Relaxed structures: R-3c Al2O3(0001) on R-3m KHoS2(0001)

3 cells of Al2O3(0001) on 4 of KHoS2(0001), with [1-100] along [1-210]; the film is strained by −2.8% and −2.8% in the plane and +1.5% along its normal. The learned potential PET-MAD placed the film on the substrate, for up to three pairs of terminations. DFT then relaxed up to 6 Å on each side of the interface, with the rest of the substrate held and the rest of the film rigid, and the same atoms of each slab alone.

The interface (48 Al, 12 Ho, 12 K, 72 O and 24 S atoms), relaxed in r2SCAN+rVV10:
168
Lattice="-7.9991 0 0 3.9996 -6.9274 0 0 0 51.84" pbc="T T F"
K -2.024 -3.479 6.63
K -4.024 -0.015 6.63
S -3.997 -4.615 8.515
S -0.006 -4.621 8.48
S -5.997 -1.152 8.515
S -2.006 -1.157 8.48
Ho -2.02 -5.784 10.01
Ho 2.013 -5.767 9.968
Ho -4.02 -2.32 10.01
Ho 0.013 -2.304 9.968
S 0.014 -6.918 11.489
S -1.986 -3.454 11.489
S 1.985 -3.471 11.49
S -0.015 -0.007 11.49
K -4 -4.618 13.624
K 0 -4.618 13.624
K -5.999 -1.155 13.624
K -2 -1.155 13.624
S -2 -5.773 15.785
S 2 -5.773 15.785
S -4 -2.309 15.785
S 0 -2.309 15.785
Ho -2 -3.464 17.26
Ho 2 -3.464 17.26
Ho -4 0 17.26
Ho 0 0 17.26
S -4 -4.618 18.735
S 0 -4.618 18.735
S -5.999 -1.155 18.735
S -2 -1.155 18.735
K -2 -5.773 20.896
K 2 -5.773 20.896
K -4 -2.309 20.896
K 0 -2.309 20.896
S -0.103 -6.847 23.033
S -7.907 -0.036 23.029
S -1.865 -3.529 23.104
S 1.965 -3.447 23.086
Ho -2.123 -1.061 24.229
Ho -3.986 -4.634 24.543
Ho -6.023 -1.187 24.644
Ho 0.116 -4.617 24.697
S -3.909 -2.276 25.709
S 2.134 -5.967 25.846
S -2.14 -5.641 26.315
S 0.794 -2.713 26.491
K -1.853 -2.659 27.606
K -3.905 -0.076 27.675
Al 1.324 -3.113 28.867
Al -2.664 -5.512 28.98
O -5.311 -3.96 29.509
O -0.07 -3.905 29.529
O -1.292 -6.288 29.647
O -4.073 -6.233 29.596
O -2.619 -3.904 29.61
O -6.598 -1.543 29.564
O 1.37 -6.17 29.664
O -1.289 -1.675 29.704
O -4.026 -1.605 29.659
Al -4.027 -3.186 30.448
Al -2.639 -0.827 30.359
Al 0.008 -5.397 30.488
Al 0.062 -0.846 30.473
Al 2.675 -5.398 30.674
Al -5.356 -0.873 30.734
Al -1.277 -3.178 30.751
O -2.711 -2.361 31.745
O -1.319 -0.128 31.737
O -3.934 -0.038 31.747
O -1.21 -4.737 31.8
O 1.258 -4.744 31.794
O -4.001 -4.57 31.775
O -5.219 -2.427 31.797
O 0.008 -2.274 31.81
O -6.752 -0.137 31.796
Al -2.66 -5.457 32.649
Al 1.351 -3.15 32.653
Al -2.65 -0.841 32.821
Al 0.017 -5.433 33.107
Al -4.008 -3.161 33.092
Al 0.037 -0.856 33.101
O 1.349 -6.345 33.998
O -3.884 -6.17 33.997
O -1.42 -6.17 33.997
O -2.651 -4.035 33.998
O -5.419 -3.861 33.997
O 0.115 -3.86 33.997
O -6.65 -1.726 33.998
O -3.884 -1.551 33.997
O -1.42 -1.552 33.997
Al 2.682 -5.458 34.869
Al -1.318 -3.149 34.869
Al -5.317 -0.84 34.869
Al -2.651 -5.458 35.316
Al 1.348 -3.149 35.316
Al -2.651 -0.84 35.316
O 2.681 -6.881 36.188
O -4.086 -4.748 36.187
O 1.451 -4.747 36.188
O -1.318 -4.572 36.188
O -2.549 -2.438 36.188
O -0.086 -2.439 36.187
O -5.318 -2.263 36.188
O -6.548 -0.129 36.188
O -4.086 -0.13 36.187
Al 0.016 -5.459 37.059
Al -3.984 -3.15 37.059
Al 0.016 -0.841 37.059
Al 2.682 -5.459 37.507
Al -1.318 -3.15 37.507
Al -5.317 -0.841 37.507
O -3.984 -6.345 38.378
O -1.218 -6.17 38.377
O 1.247 -6.17 38.377
O 0.015 -4.035 38.378
O -5.217 -3.86 38.377
O -2.753 -3.861 38.377
O -3.984 -1.726 38.378
O -6.752 -1.552 38.377
O -1.218 -1.551 38.377
Al -2.651 -5.458 39.249
Al 1.349 -3.149 39.249
Al -2.651 -0.84 39.249
Al 0.015 -5.458 39.696
Al -3.984 -3.149 39.696
Al 0.015 -0.84 39.696
O -2.652 -6.881 40.568
O -3.882 -4.747 40.568
O -1.42 -4.748 40.567
O 1.348 -4.572 40.568
O -5.419 -2.439 40.567
O 0.117 -2.438 40.568
O -2.651 -2.263 40.568
O -3.882 -0.129 40.568
O -1.42 -0.13 40.567
Al 2.682 -5.459 41.443
Al -1.318 -3.15 41.443
Al -5.317 -0.841 41.443
Al -2.651 -5.459 41.876
Al 1.348 -3.15 41.876
Al -2.651 -0.84 41.876
O -1.313 -6.324 42.767
O -4.07 -6.185 42.767
O 1.428 -6.176 42.767
O -5.313 -4.014 42.767
O -2.571 -3.867 42.767
O -0.07 -3.875 42.767
O -1.313 -1.705 42.767
O -6.571 -1.558 42.767
O -4.07 -1.566 42.767
Al 0.015 -5.458 43.781
Al -3.984 -3.149 43.781
Al 0.015 -0.84 43.781
Al 2.681 -5.458 44.024
Al -1.318 -3.149 44.024
Al -5.318 -0.84 44.024
O -0.062 -6.909 44.954
O 1.309 -4.8 44.955
O -1.201 -4.667 44.955
O -4.061 -4.6 44.954
O -2.69 -2.49 44.955
O -5.201 -2.357 44.955
O -0.062 -2.291 44.954
O -6.69 -0.181 44.955
O -1.201 -0.048 44.955
Al -2.651 -5.458 45.206
Al 1.349 -3.149 45.206
Al -2.651 -0.84 45.206

The strained slab of R-3c Al2O3(0001) alone (48 Al and 72 O atoms), relaxed in r2SCAN+rVV10:
120
Lattice="-7.9991 0 0 3.9996 -6.9274 0 0 0 30.24" pbc="T T F"
Al -2.645 -5.446 7.213
Al 1.354 -3.137 7.213
Al -2.645 -0.828 7.213
O -1.234 -6.304 7.444
O -4.094 -6.24 7.444
O 1.391 -6.104 7.444
O -5.233 -3.995 7.444
O -0.094 -3.931 7.444
O -2.608 -3.795 7.444
O -1.234 -1.686 7.445
O -4.094 -1.621 7.444
O -6.607 -1.486 7.444
Al 0.021 -5.446 8.373
Al -3.978 -3.137 8.373
Al 0.021 -0.828 8.373
Al 2.688 -5.446 8.618
Al -1.312 -3.137 8.618
Al -5.311 -0.828 8.618
O 0.017 -6.89 9.633
O -1.226 -4.721 9.633
O 1.273 -4.729 9.633
O -3.982 -4.58 9.633
O -5.226 -2.412 9.632
O -2.726 -2.419 9.633
O 0.017 -2.271 9.633
O -6.726 -0.11 9.633
O -1.226 -0.103 9.632
Al -2.645 -5.446 10.528
Al 1.354 -3.137 10.528
Al -2.645 -0.828 10.528
Al 0.021 -5.446 10.961
Al -3.978 -3.137 10.961
Al 0.021 -0.828 10.961
O 1.355 -6.332 11.837
O -3.878 -6.158 11.836
O -1.413 -6.158 11.836
O -2.645 -4.023 11.837
O -5.413 -3.849 11.836
O 0.122 -3.848 11.836
O -6.644 -1.714 11.837
O -3.878 -1.539 11.836
O -1.413 -1.54 11.836
Al 2.688 -5.446 12.708
Al -1.312 -3.137 12.708
Al -5.311 -0.828 12.708
Al -2.645 -5.446 13.155
Al 1.355 -3.137 13.155
Al -2.645 -0.828 13.155
O 2.688 -6.869 14.027
O -4.08 -4.736 14.026
O 1.457 -4.735 14.027
O -1.312 -4.56 14.027
O -2.543 -2.426 14.027
O -0.08 -2.427 14.026
O -5.312 -2.251 14.027
O -6.542 -0.117 14.027
O -4.08 -0.118 14.026
Al 0.022 -5.447 14.898
Al -3.978 -3.138 14.898
Al 0.022 -0.829 14.898
Al 2.688 -5.447 15.346
Al -1.312 -3.138 15.346
Al -5.311 -0.828 15.346
O -3.978 -6.332 16.217
O -1.211 -6.158 16.216
O 1.253 -6.158 16.216
O 0.022 -4.023 16.217
O -5.211 -3.848 16.216
O -2.747 -3.849 16.216
O -3.978 -1.714 16.217
O -6.746 -1.54 16.216
O -1.211 -1.539 16.216
Al -2.645 -5.446 17.088
Al 1.355 -3.137 17.088
Al -2.645 -0.828 17.088
Al 0.022 -5.446 17.535
Al -3.978 -3.137 17.535
Al 0.021 -0.828 17.535
O -2.645 -6.869 18.407
O -3.876 -4.735 18.407
O -1.413 -4.736 18.406
O 1.354 -4.56 18.407
O -5.413 -2.427 18.406
O 0.124 -2.426 18.407
O -2.645 -2.251 18.407
O -3.876 -0.117 18.407
O -1.413 -0.118 18.406
Al 2.688 -5.447 19.282
Al -1.311 -3.138 19.282
Al -5.311 -0.829 19.282
Al -2.645 -5.447 19.715
Al 1.355 -3.138 19.715
Al -2.645 -0.828 19.715
O -1.307 -6.311 20.606
O -4.064 -6.173 20.606
O 1.435 -6.164 20.607
O -5.307 -4.002 20.606
O -2.565 -3.855 20.607
O -0.064 -3.863 20.606
O -1.307 -1.693 20.606
O -4.064 -1.554 20.606
O -6.564 -1.546 20.607
Al 0.021 -5.446 21.62
Al -3.978 -3.137 21.62
Al 0.022 -0.828 21.62
Al 2.688 -5.446 21.863
Al -1.312 -3.137 21.863
Al -5.311 -0.828 21.863
O -0.055 -6.897 22.793
O 1.316 -4.788 22.794
O -1.195 -4.654 22.794
O -4.055 -4.588 22.793
O -2.684 -2.478 22.794
O -5.195 -2.345 22.794
O -0.055 -2.278 22.793
O -6.684 -0.169 22.794
O -1.195 -0.036 22.794
Al -2.645 -5.446 23.045
Al 1.355 -3.137 23.045
Al -2.645 -0.828 23.045
